Relaxed structures: R-3m SrZrN2(10-14) on Fm-3m SrS(100)

4 cells of SrZrN2(10-14) on 5 of SrS(100), with [04-4-1] along [01-3]; the film is strained by −0.1% and −4.8% in the plane and +1.5% along its normal. The learned potential PET-MAD placed the film on the substrate, for up to three pairs of terminations. DFT then relaxed up to 6 Å on each side of the interface, with the rest of the substrate held and the rest of the film rigid, and the same atoms of each slab alone.

The interface (80 N, 30 S, 70 Sr and 40 Zr atoms), relaxed in r2SCAN+rVV10:
220
Lattice="4.2603 8.5205 0 -8.5205 4.2603 0 0 0 56" pbc="T T F"
Sr -2.126 2.133 7.611
S -8.517 4.264 7.565
S -4.257 4.264 7.565
S 0.004 4.264 7.565
Sr -6.387 6.393 7.611
Sr -2.126 6.393 7.611
Sr 2.134 6.393 7.611
S -4.257 8.524 7.565
S 0.004 8.524 7.565
Sr -2.126 10.653 7.611
S -2.127 2.134 10.568
Sr -8.516 4.264 10.552
Sr -4.255 4.264 10.552
Sr 0.005 4.264 10.552
S -6.387 6.395 10.568
S -2.127 6.395 10.568
S 2.133 6.395 10.568
Sr -4.255 8.524 10.552
Sr 0.005 8.524 10.552
S -2.127 10.655 10.568
S 0 0 13.575
Sr -2.13 2.13 13.575
S -4.26 4.26 13.575
S 0 4.26 13.575
Sr -6.39 6.39 13.575
Sr -2.13 6.39 13.575
Sr 2.13 6.39 13.575
S -4.26 8.521 13.575
S 0 8.521 13.575
Sr -2.13 10.651 13.575
Sr 0 0 16.587
S -2.13 2.13 16.587
Sr -4.26 4.26 16.587
Sr 0 4.26 16.587
S -6.39 6.39 16.587
S -2.13 6.39 16.587
S 2.13 6.39 16.587
Sr -4.26 8.521 16.587
Sr 0 8.521 16.587
S -2.13 10.651 16.587
S -4.256 4.258 19.539
Sr -2.129 6.372 19.549
S 0.002 8.518 19.522
Sr -2.098 2.119 19.608
S -0.008 4.251 19.631
Sr -6.408 6.411 19.645
Sr 2.132 6.371 19.637
S -4.254 8.535 19.616
Sr -2.144 10.681 19.589
S 0.001 0.006 19.674
Sr -4.161 4.256 22.418
Sr -0.058 8.45 22.356
S -2.184 6.382 22.494
Sr -4.197 8.568 22.583
S -1.992 10.692 22.581
S -2.212 2.057 22.674
S -6.301 6.417 22.682
S 2.061 6.379 22.674
Sr 0.026 0.107 22.805
Sr -0.205 4.256 22.799
N -0.574 4.432 25.535
Sr 0.807 6.692 25.524
Sr -6.657 7.714 25.52
Sr -0.377 9.969 25.508
Sr -5.712 4.597 25.577
N 0.403 1.219 25.717
N -1.619 7.725 25.839
Zr -1.434 2.392 25.956
Zr -2.466 5.706 25.994
N -2.75 10.906 25.97
N -3.407 3.611 26.068
N -4.388 6.78 26.116
N 1.913 8.867 26.139
Zr -3.5 8.865 26.19
N -5.47 9.902 26.182
Zr -4.605 11.97 26.172
N -1.456 2.439 28.073
N -2.492 5.616 28.101
Sr -0.158 4.622 28.24
N 3.867 7.76 28.214
N -3.563 8.805 28.232
Zr -3.434 3.546 28.27
Sr -7.634 5.706 28.317
Sr -1.198 7.82 28.333
Zr 1.854 8.882 28.319
Zr -4.502 6.711 28.35
Zr -5.601 9.908 28.385
Sr -2.277 11.03 28.402
N -5.314 4.707 28.534
N 1.082 6.801 28.563
N -6.379 7.867 28.554
N 0.022 10.032 28.555
N -3.407 3.545 30.628
N -4.472 6.74 30.628
N 1.918 8.87 30.628
N -5.537 9.935 30.628
Sr -1.082 2.551 30.819
Zr -5.34 4.678 30.82
Sr -2.147 5.746 30.819
Zr 1.05 6.809 30.82
Zr -6.405 7.874 30.82
Sr -3.213 8.941 30.819
Zr -0.015 10.004 30.82
Sr -4.278 12.137 30.819
N 0.178 4.753 31.013
N -7.278 5.818 31.013
N -0.887 7.948 31.013
N -1.952 11.143 31.013
N -5.389 4.659 33.101
N 1.001 6.79 33.101
N -6.454 7.854 33.101
N -0.064 9.985 33.101
Sr -3.064 3.666 33.292
Zr 0.133 4.728 33.293
Zr -7.322 5.793 33.293
Sr -4.129 6.861 33.292
Zr -0.932 7.923 33.293
Sr 2.261 8.991 33.292
Sr -5.194 10.056 33.292
Zr -1.997 11.118 33.293
N -0.739 2.672 33.487
N -1.804 5.867 33.487
N -2.869 9.062 33.487
N -3.934 12.258 33.487
N 0.085 4.709 35.574
N -7.371 5.774 35.574
N -0.98 7.904 35.574
N -2.045 11.099 35.574
Zr -0.783 2.647 35.766
Sr -5.046 4.78 35.766
Zr -1.848 5.842 35.766
Sr 1.344 6.91 35.766
Sr -6.111 7.975 35.766
Zr -2.913 9.038 35.766
Sr 0.279 10.105 35.766
Zr -3.978 12.233 35.766
N -2.72 3.787 35.96
N -3.786 6.982 35.96
N 2.605 9.112 35.96
N -4.851 10.177 35.96
N -0.832 2.628 38.047
N -1.897 5.823 38.047
N -2.962 9.018 38.047
N -4.027 12.214 38.047
Zr -2.765 3.762 38.239
Sr 0.428 4.83 38.239
Sr -7.028 5.895 38.239
Zr -3.83 6.957 38.239
Sr -0.637 8.025 38.239
Zr 2.56 9.087 38.239
Zr -4.895 10.152 38.239
Sr -1.702 11.22 38.239
N -4.702 4.901 38.433
N 1.688 7.031 38.433
N -5.767 8.096 38.433
N 0.623 10.226 38.433
N -2.814 3.743 40.52
N -3.879 6.938 40.52
N 2.512 9.068 40.52
N -4.944 10.133 40.52
Sr -0.489 2.749 40.712
Zr -4.747 4.876 40.712
Sr -1.554 5.944 40.712
Zr 1.644 7.006 40.712
Zr -5.812 8.072 40.712
Sr -2.619 9.139 40.712
Zr 0.579 10.202 40.712
Sr -3.684 12.335 40.712
N -5.619 2.82 40.906
N 0.771 4.95 40.906
N -6.684 6.016 40.906
N -0.294 8.146 40.906
N -4.795 4.857 42.993
N 1.595 6.987 42.993
N -5.86 8.052 42.993
N 0.53 10.182 42.993
Sr -2.47 3.864 43.185
Zr 0.727 4.926 43.185
Zr -6.729 5.991 43.185
Sr -3.536 7.059 43.185
Zr -0.338 8.121 43.185
Sr 2.855 9.189 43.185
Sr -4.601 10.254 43.185
Zr -1.403 11.316 43.185
N -0.145 2.87 43.379
N -7.601 3.935 43.379
N -1.21 6.065 43.379
N -2.275 9.26 43.379
N 0.7 4.92 45.446
N -6.756 5.985 45.446
N -0.366 8.115 45.446
N -1.431 11.31 45.446
Sr -3.383 1.782 45.644
Sr -4.448 4.978 45.644
Sr 1.942 7.108 45.644
Sr -5.513 8.173 45.644
Zr -0.096 2.881 45.666
Zr -7.552 3.946 45.666
Zr -1.162 6.076 45.666
Zr -2.226 9.271 45.666
N -1.036 0.792 45.834
N -2.101 3.987 45.834
N -3.166 7.182 45.834
N -4.231 10.377 45.834
Zr -1.106 0.768 47.906
N -0.191 2.846 47.88
N -7.646 3.912 47.88
Zr -2.171 3.963 47.906
N -1.256 6.042 47.88
Zr -3.236 7.158 47.906
N -2.321 9.237 47.88
Zr -4.301 10.353 47.906
N -2.975 1.917 48.145
N -4.04 5.112 48.145
N 2.35 7.242 48.145
N -5.106 8.307 48.145
Sr -5.357 2.898 48.442
Sr 1.034 5.028 48.442
Sr -6.422 6.093 48.442
Sr -0.031 8.223 48.442

The strained slab of R-3m SrZrN2(10-14) alone (80 N, 40 Sr and 40 Zr atoms), relaxed in r2SCAN+rVV10:
160
Lattice="4.2603 8.5205 0 -8.5205 4.2603 0 0 0 36" pbc="T T F"
Sr -5.646 4.582 6.555
Sr 0.744 6.712 6.554
Sr -6.712 7.777 6.554
Sr -0.321 9.908 6.555
N 0.487 1.302 6.846
N -0.578 4.497 6.847
N -1.643 7.692 6.847
N -2.708 10.887 6.847
Zr -1.381 2.455 7.09
N -3.365 3.567 7.114
Zr -2.446 5.651 7.09
N -4.43 6.763 7.114
Zr -3.512 8.846 7.09
N 1.96 8.893 7.114
N -5.495 9.958 7.113
Zr -4.577 12.041 7.09
N -1.449 2.433 9.163
N -2.514 5.628 9.163
N 3.876 7.758 9.163
N -3.579 8.823 9.163
Zr -3.452 3.539 9.33
Sr -0.158 4.638 9.344
Sr -7.614 5.704 9.344
Zr -4.517 6.735 9.33
Sr -1.223 7.834 9.344
Zr 1.873 8.865 9.33
Zr -5.582 9.93 9.331
Sr -2.288 11.029 9.344
N -5.309 4.696 9.549
N 1.081 6.826 9.549
N -6.374 7.891 9.549
N 0.016 10.021 9.549
N -3.406 3.552 11.627
N -4.471 6.747 11.627
N 1.919 8.878 11.627
N -5.536 9.943 11.627
Sr -1.081 2.559 11.818
Zr -5.339 4.686 11.819
Sr -2.146 5.754 11.818
Zr 1.051 6.816 11.819
Zr -6.404 7.881 11.819
Sr -3.211 8.949 11.818
Zr -0.014 10.011 11.819
Sr -4.276 12.144 11.818
N 0.179 4.76 12.012
N -7.276 5.825 12.012
N -0.886 7.955 12.012
N -1.951 11.15 12.012
N -5.388 4.667 14.1
N 1.003 6.797 14.1
N -6.453 7.862 14.1
N -0.063 9.992 14.1
Sr -3.063 3.673 14.291
Zr 0.135 4.735 14.292
Zr -7.321 5.801 14.292
Sr -4.128 6.868 14.291
Zr -0.93 7.931 14.292
Sr 2.262 8.999 14.291
Sr -5.193 10.064 14.291
Zr -1.996 11.126 14.292
N -0.738 2.679 14.486
N -1.803 5.875 14.486
N -2.868 9.07 14.486
N -3.933 12.265 14.486
N 0.086 4.716 16.573
N -7.37 5.781 16.573
N -0.979 7.912 16.573
N -2.044 11.107 16.573
Zr -0.782 2.655 16.765
Sr -5.045 4.788 16.765
Zr -1.847 5.85 16.765
Sr 1.346 6.918 16.765
Sr -6.11 7.983 16.765
Zr -2.912 9.045 16.765
Sr 0.281 10.113 16.765
Zr -3.977 12.24 16.765
N -2.719 3.794 16.959
N -3.784 6.989 16.959
N 2.606 9.119 16.959
N -4.849 10.184 16.959
N -0.831 2.636 19.046
N -1.896 5.831 19.046
N -2.961 9.026 19.046
N -4.026 12.221 19.046
Zr -2.764 3.769 19.238
Sr 0.429 4.837 19.238
Sr -7.026 5.902 19.238
Zr -3.829 6.965 19.238
Sr -0.636 8.032 19.238
Zr 2.562 9.095 19.238
Zr -4.894 10.16 19.238
Sr -1.701 11.228 19.238
N -4.701 4.909 19.432
N 1.689 7.039 19.432
N -5.766 8.104 19.432
N 0.624 10.234 19.432
N -2.812 3.75 21.519
N -3.877 6.945 21.519
N 2.513 9.075 21.519
N -4.943 10.141 21.519
Sr -0.488 2.756 21.711
Zr -4.745 4.884 21.711
Sr -1.553 5.952 21.711
Zr 1.645 7.014 21.711
Zr -5.811 8.079 21.711
Sr -2.618 9.147 21.711
Zr 0.58 10.209 21.711
Sr -3.683 12.342 21.711
N -5.618 2.828 21.905
N 0.773 4.958 21.905
N -6.683 6.023 21.905
N -0.292 8.153 21.905
N -4.794 4.865 23.992
N 1.596 6.995 23.992
N -5.859 8.06 23.992
N 0.531 10.19 23.992
Sr -2.469 3.871 24.184
Zr 0.728 4.933 24.184
Zr -6.727 5.998 24.184
Sr -3.534 7.066 24.184
Zr -0.337 8.129 24.184
Sr 2.856 9.196 24.184
Sr -4.599 10.261 24.184
Zr -1.402 11.324 24.184
N -0.144 2.877 24.378
N -7.599 3.942 24.378
N -1.209 6.073 24.378
N -2.274 9.268 24.378
N 0.701 4.927 26.445
N -6.755 5.992 26.445
N -0.364 8.123 26.445
N -1.43 11.318 26.445
Sr -3.382 1.79 26.643
Sr -4.447 4.985 26.643
Sr 1.944 7.115 26.643
Sr -5.512 8.18 26.643
Zr -0.095 2.889 26.665
Zr -7.551 3.954 26.665
Zr -1.16 6.084 26.665
Zr -2.225 9.279 26.665
N -1.035 0.799 26.833
N -2.1 3.994 26.833
N -3.165 7.19 26.833
N -4.23 10.385 26.833
Zr -1.105 0.775 28.905
N -0.19 2.854 28.879
N -7.645 3.919 28.879
Zr -2.17 3.97 28.905
N -1.255 6.049 28.879
Zr -3.235 7.165 28.905
N -2.32 9.244 28.879
Zr -4.3 10.361 28.905
N -2.974 1.925 29.144
N -4.039 5.12 29.144
N 2.351 7.25 29.144
N -5.104 8.315 29.144
Sr -5.355 2.906 29.441
Sr 1.035 5.036 29.441
Sr -6.421 6.101 29.441
Sr -0.03 8.231 29.441
